Relaxed crystal structures

Al2NbO5 (P63/mmc), relaxed in r2SCAN:
{"group": "P6_3/mmc", "cell": {"a": 2.977, "c": 24.132}, "sites": [["Al", "4e", 0, 0, 0.0696], ["Nb", "2c", "1/3", "2/3", 0.25], ["O", "2a", 0, 0, 0], ["O", "4e", 0, 0, 0.2011], ["O", "4f", "1/3", "2/3", 0.5922]]}

Al2NbO5 (Pnnm), relaxed in r2SCAN:
{"group": "Pnnm", "cell": {"a": 7.951, "b": 8.492, "c": 5.779}, "sites": [["Nb", "4e", 0, 0, 0.2283], ["Al", "4g", 0.3686, 0.1148, 0.5], ["Al", "4g", 0.2414, 0.2453, 0], ["O", "4g", 0.4105, 0.3359, 0.5], ["O", "4g", 0.4247, 0.3573, 0], ["O", "4g", 0.097, 0.3983, 0], ["O", "8h", 0.2264, 0.1181, 0.2454]]}

Al2NbO5 (P21/c), relaxed in r2SCAN:
{"group": "P2_1/c", "cell": {"a": 24.078, "b": 4.841, "c": 5.307, "beta": 91.67}, "sites": [["Nb", "4e", 0.0588, 0.5321, 0.1725], ["Nb", "4e", 0.158, 0.4749, 0.425], ["Al", "4e", 0.2599, 0.5079, 0.7896], ["Al", "4e", 0.3149, 0.0038, 0.8577], ["Al", "4e", 0.4008, -0.0005, 0.241], ["Al", "4e", 0.4572, 0.4996, 0.3086], ["O", "4e", 0.02, 0.8248, 0.3345], ["O", "4e", 0.0808, 0.2915, 0.4633], ["O", "4e", 0.1384, 0.8018, 0.6255], ["O", "4e", 0.1913, 0.3441, 0.7733], ["O", "4e", 0.2422, 0.8444, 0.9404], ["O", "4e", 0.2876, 0.306, 0.0726], ["O", "4e", 0.3305, 0.8438, 0.2145], ["O", "4e", 0.3856, 0.3466, 0.3852], ["O", "4e", 0.429, 0.806, 0.5249], ["O", "4e", 0.4724, 0.3471, 0.6649]]}

Al2NbO5 (P-1), relaxed in r2SCAN:
{"group": "P-1", "cell": {"a": 11.387, "b": 5.857, "c": 10.515, "alpha": 90.1, "beta": 81.35, "gamma": 90.01}, "sites": [["Nb", "2i", 0.0002, 0.2241, -0.0006], ["Nb", "2i", 0.5, 0.23, -0.0005], ["Nb", "2i", 0.0897, 0.017, 0.6709], ["Nb", "2i", 0.0891, 0.4915, 0.6822], ["Al", "2i", 0.1825, 0.252, 0.38], ["Al", "2i", 0.1875, 0.7456, 0.3836], ["Al", "2i", 0.4178, 0.0009, 0.306], ["Al", "2i", 0.4187, 0.4982, 0.303], ["Al", "2i", 0.2318, -0.0001, 0.1007], ["Al", "2i", 0.2383, 0.5, 0.0955], ["Al", "2i", 0.3648, 0.251, 0.593], ["Al", "2i", 0.3595, 0.7501, 0.5966], ["O", "2i", 0.1466, 0.001, 0.4872], ["O", "2i", 0.1456, 0.4966, 0.4912], ["O", "2i", 0.4605, 0.2465, 0.1926], ["O", "2i", 0.4598, 0.7524, 0.1939], ["O", "2i", 0.2525, 0.0006, 0.2643], ["O", "2i", 0.2532, 0.4982, 0.2631], ["O", "2i", 0.3526, 0.2499, 0.423], ["O", "2i", 0.3516, 0.7493, 0.4242], ["O", "2i", 0.0314, 0.2481, 0.331], ["O", "2i", 0.0401, 0.7467, 0.3307], ["O", "2i", 0.1603, 0.2512, 0.0663], ["O", "2i", 0.1598, 0.7484, 0.0674], ["O", "2i", 0.4373, -0.0011, 0.6283], ["O", "2i", 0.4375, 0.5024, 0.6295], ["O", "2i", 0.3646, -0.0004, 0.997], ["O", "2i", 0.3781, 0.5001, 1.0024], ["O", "2i", 0.2228, 0.2529, 0.6828], ["O", "2i", 0.2146, 0.7512, 0.6798], ["O", "2i", 0.0657, -0.0058, 0.8586], ["O", "2i", 0.0546, 0.501, 0.8722]]}

Al2NbO5 (P-1), relaxed in r2SCAN:
{"group": "P-1", "cell": {"a": 6.108, "b": 5.874, "c": 10.382, "alpha": 89.95, "beta": 87.79, "gamma": 76.07}, "sites": [["Nb", "2i", 0.9273, 0.1631, 0.378], ["Nb", "2i", 0.9275, 0.6213, 0.3727], ["Al", "2i", 0.138, 0.8427, 0.0959], ["Al", "2i", 0.1393, 0.338, 0.0926], ["Al", "2i", 0.6017, 0.9746, 0.1604], ["Al", "2i", 0.592, 0.4765, 0.1541], ["O", "2i", 0.0795, 0.1079, 0.2027], ["O", "2i", 0.0822, 0.6017, 0.2014], ["O", "2i", 0.8281, 0.9174, 0.0363], ["O", "2i", 0.824, 0.4198, 0.0351], ["O", "2i", 0.4447, 0.2605, 0.131], ["O", "2i", 0.4436, 0.7671, 0.1328], ["O", "2i", 0.7276, 0.943, 0.3102], ["O", "2i", 0.6976, 0.4485, 0.3081], ["O", "2i", 0.1432, 0.8365, 0.4372], ["O", "2i", 0.1689, 0.333, 0.4433]]}

Al2NbO5 (P21/c), relaxed in r2SCAN:
{"group": "P2_1/c", "cell": {"a": 12.215, "b": 4.854, "c": 5.31, "beta": 78.99}, "sites": [["Nb", "4e", 0.0991, 0.4745, 0.0769], ["Al", "4e", 0.3033, 0.5083, 0.3398], ["Al", "4e", 0.4133, 0.0044, 0.3517], ["O", "4e", 0.0584, 0.8022, 0.2969], ["O", "4e", 0.1658, 0.3445, 0.3937], ["O", "4e", 0.2677, 0.8445, 0.5078], ["O", "4e", 0.3588, 0.3058, 0.5943], ["O", "4e", 0.4447, 0.8435, 0.6925]]}

Al2NbO5 (P-1), relaxed in r2SCAN:
{"group": "P-1", "cell": {"a": 7.71, "b": 8.168, "c": 5.758, "alpha": 89.53, "beta": 100.14, "gamma": 106.13}, "sites": [["Nb", "2i", 0.3263, 0.7158, 0.4783], ["Nb", "2i", 0.3141, 0.7095, 0.9391], ["Al", "2i", 0.0916, 0.3854, 0.6455], ["Al", "2i", 0.0941, 0.9133, 0.1562], ["Al", "2i", 0.273, 0.0694, 0.699], ["Al", "2i", 0.2591, 0.3282, 0.1899], ["O", "2i", 0.0918, 0.1342, 0.1246], ["O", "2i", 0.1148, 0.6873, 0.1802], ["O", "2i", 0.254, 0.4573, 0.9414], ["O", "2i", 0.2725, 0.9358, 0.9444], ["O", "2i", 0.0944, 0.1641, 0.6633], ["O", "2i", 0.0995, 0.6242, 0.6376], ["O", "2i", 0.2673, 0.4549, 0.4425], ["O", "2i", 0.2784, 0.9447, 0.4502], ["O", "2i", 0.4756, 0.2805, 0.2364], ["O", "2i", 0.4915, 0.226, 0.7529]]}

Al2NbO5 (P-1), relaxed in r2SCAN:
{"group": "P-1", "cell": {"a": 4.902, "b": 5.581, "c": 6.828, "alpha": 108.12, "beta": 91.4, "gamma": 115.28}, "sites": [["Al", "1a", 0, 0, 0], ["Al", "1b", 0, 0, 0.5], ["Al", "2i", 0.38, 0.7359, 0.2694], ["Nb", "2i", 0.3444, 0.7088, 0.7598], ["O", "2i", 0.0007, 0.3476, 0.6485], ["O", "2i", 0.2004, 0.0152, 0.7533], ["O", "2i", 0.2609, 0.8516, 0.0655], ["O", "2i", 0.3137, 0.3739, 0.1519], ["O", "2i", 0.4133, 0.1794, 0.4655]]}

Al2NbO5 (P-1), no spin, relaxed in r2SCAN:
{"group": "P-1", "cell": {"a": 7.176, "b": 5.115, "c": 5.384, "alpha": 113.16, "beta": 114.42, "gamma": 68.28}, "sites": [["Al", "1e", 0.5, 0.5, 0], ["Al", "1g", 0, 0.5, 0.5], ["Al", "2i", 0.297, 0.1814, 0.07], ["Nb", "2i", 0.2023, 0.8894, 0.4704], ["O", "2i", 0.0678, 0.2771, 0.7562], ["O", "2i", 0.1559, 0.1801, 0.283], ["O", "2i", 0.2432, 0.6788, 0.7309], ["O", "2i", 0.3501, 0.5357, 0.219], ["O", "2i", 0.4585, 0.0907, 0.803]]}

Al2NbO5 (Pnnm), relaxed in r2SCAN:
{"group": "Pnnm", "cell": {"a": 9.527, "b": 9.872, "c": 3.689}, "sites": [["Nb", "4g", 0.1284, 0.5451, 0], ["Al", "4g", 0.1134, 0.9167, 0], ["Al", "4g", 0.2035, 0.2402, 0], ["O", "4g", 0.7674, 0.2477, 0], ["O", "4g", 0.0739, 0.1027, 0], ["O", "4g", 0.0583, 0.3579, 0], ["O", "4g", 0.3376, 0.0861, 0], ["O", "4g", 0.3172, 0.4163, 0]]}

Al2NbO5 (P21/c), relaxed in r2SCAN:
{"group": "P2_1/c", "cell": {"a": 12.12, "b": 4.895, "c": 5.183, "beta": 98.34}, "sites": [["Al", "4e", 0.087, 0.0081, 0.2152], ["Al", "4e", 0.1969, 0.515, 0.3105], ["Nb", "4e", 0.4062, 0.0455, 0.2147], ["O", "4e", 0.0564, 0.6583, 0.3532], ["O", "4e", 0.1403, 0.1936, 0.5163], ["O", "4e", 0.2366, 0.6516, 0.673], ["O", "4e", 0.3321, 0.139, 0.8576], ["O", "4e", 0.474, 0.7428, 0.9882]]}

Al2NbO5 (P2), relaxed in r2SCAN:
{"group": "P2", "cell": {"a": 11.386, "b": 5.856, "c": 10.516, "beta": 81.37}, "sites": [["Nb", "1a", 0, 0.224, 0], ["Nb", "1a", 0, 0.7759, 0], ["Nb", "1c", 0.5, 0.2312, 0], ["Nb", "1c", 0.5, 0.7712, 0], ["Nb", "2e", 0.0897, 0.0184, 0.6707], ["Nb", "2e", 0.089, 0.4938, 0.6821], ["Al", "2e", 0.188, 0.2553, 0.3813], ["Al", "2e", 0.1824, 0.7488, 0.3821], ["Al", "2e", 0.4178, 0.0004, 0.306], ["Al", "2e", 0.4188, 0.5034, 0.303], ["Al", "2e", 0.2318, 0.0004, 0.1007], ["Al", "2e", 0.2383, 0.5004, 0.0955], ["Al", "2e", 0.3647, 0.2527, 0.5945], ["Al", "2e", 0.3594, 0.7518, 0.5951], ["O", "2e", 0.1466, 0.0033, 0.4871], ["O", "2e", 0.1457, 0.5001, 0.4911], ["O", "2e", 0.4602, 0.2488, 0.1935], ["O", "2e", 0.4603, 0.7547, 0.193], ["O", "2e", 0.2526, 0.0014, 0.2642], ["O", "2e", 0.2533, 0.5023, 0.263], ["O", "2e", 0.3529, 0.2521, 0.4237], ["O", "2e", 0.3512, 0.7516, 0.4235], ["O", "2e", 0.0402, 0.2548, 0.3294], ["O", "2e", 0.0315, 0.7534, 0.3321], ["O", "2e", 0.1602, 0.2518, 0.0665], ["O", "2e", 0.16, 0.7489, 0.0672], ["O", "2e", 0.4373, 1.0001, 0.6283], ["O", "2e", 0.4375, 0.5043, 0.6294], ["O", "2e", 0.3645, 1.0011, 0.997], ["O", "2e", 0.3781, 0.5011, 0.0024], ["O", "2e", 0.2226, 0.2544, 0.6829], ["O", "2e", 0.2148, 0.7529, 0.6799], ["O", "2e", 0.0657, 0.996, 0.8585], ["O", "2e", 0.0547, 0.4995, 0.8721]]}

Al2NbO5 (P21/c), relaxed in r2SCAN+rVV10:
{"group": "P2_1/c", "cell": {"a": 24.041, "b": 4.833, "c": 5.291, "beta": 91.6}, "sites": [["Nb", "4e", 0.0587, 0.5328, 0.172], ["Nb", "4e", 0.1579, 0.475, 0.4265], ["Al", "4e", 0.2597, 0.5081, 0.7908], ["Al", "4e", 0.3148, 0.0038, 0.8587], ["Al", "4e", 0.4007, -0.0004, 0.2414], ["Al", "4e", 0.4572, 0.4996, 0.3088], ["O", "4e", 0.0199, 0.8274, 0.3327], ["O", "4e", 0.0805, 0.2929, 0.4647], ["O", "4e", 0.1388, 0.804, 0.6249], ["O", "4e", 0.191, 0.3453, 0.7755], ["O", "4e", 0.242, 0.8448, 0.9416], ["O", "4e", 0.2874, 0.3061, 0.0737], ["O", "4e", 0.3304, 0.8437, 0.215], ["O", "4e", 0.3855, 0.3464, 0.386], ["O", "4e", 0.429, 0.8061, 0.5252], ["O", "4e", 0.4724, 0.347, 0.6648]]}

Al2NbO5 (P-1), relaxed in r2SCAN+rVV10:
{"group": "P-1", "cell": {"a": 11.363, "b": 5.85, "c": 10.48, "alpha": 90.1, "beta": 81.46, "gamma": 90.01}, "sites": [["Nb", "2i", 0.0003, 0.2243, -0.0008], ["Nb", "2i", 0.5, 0.23, -0.0005], ["Nb", "2i", 0.0897, 0.0175, 0.6712], ["Nb", "2i", 0.0892, 0.492, 0.6824], ["Al", "2i", 0.1826, 0.2519, 0.3799], ["Al", "2i", 0.1875, 0.7455, 0.3834], ["Al", "2i", 0.4173, 0.0008, 0.3062], ["Al", "2i", 0.4182, 0.4981, 0.3032], ["Al", "2i", 0.2321, -0.0002, 0.1], ["Al", "2i", 0.2385, 0.4999, 0.095], ["Al", "2i", 0.3648, 0.2511, 0.5938], ["Al", "2i", 0.3595, 0.7502, 0.5972], ["O", "2i", 0.1465, 0.0007, 0.4873], ["O", "2i", 0.1455, 0.4966, 0.4913], ["O", "2i", 0.4598, 0.2465, 0.1926], ["O", "2i", 0.4592, 0.7523, 0.1939], ["O", "2i", 0.2526, 0.0005, 0.2641], ["O", "2i", 0.2532, 0.4981, 0.263], ["O", "2i", 0.3522, 0.2499, 0.4235], ["O", "2i", 0.3515, 0.7492, 0.4245], ["O", "2i", 0.0316, 0.2478, 0.3305], ["O", "2i", 0.0404, 0.7464, 0.33], ["O", "2i", 0.1603, 0.2513, 0.0664], ["O", "2i", 0.1597, 0.7482, 0.0677], ["O", "2i", 0.4377, -0.001, 0.6286], ["O", "2i", 0.4379, 0.5025, 0.6297], ["O", "2i", 0.3644, -0.0005, 0.9954], ["O", "2i", 0.378, 0.5001, 1.001], ["O", "2i", 0.223, 0.2532, 0.6842], ["O", "2i", 0.2148, 0.7514, 0.6808], ["O", "2i", 0.0666, -0.0067, 0.8589], ["O", "2i", 0.0549, 0.5013, 0.8727]]}
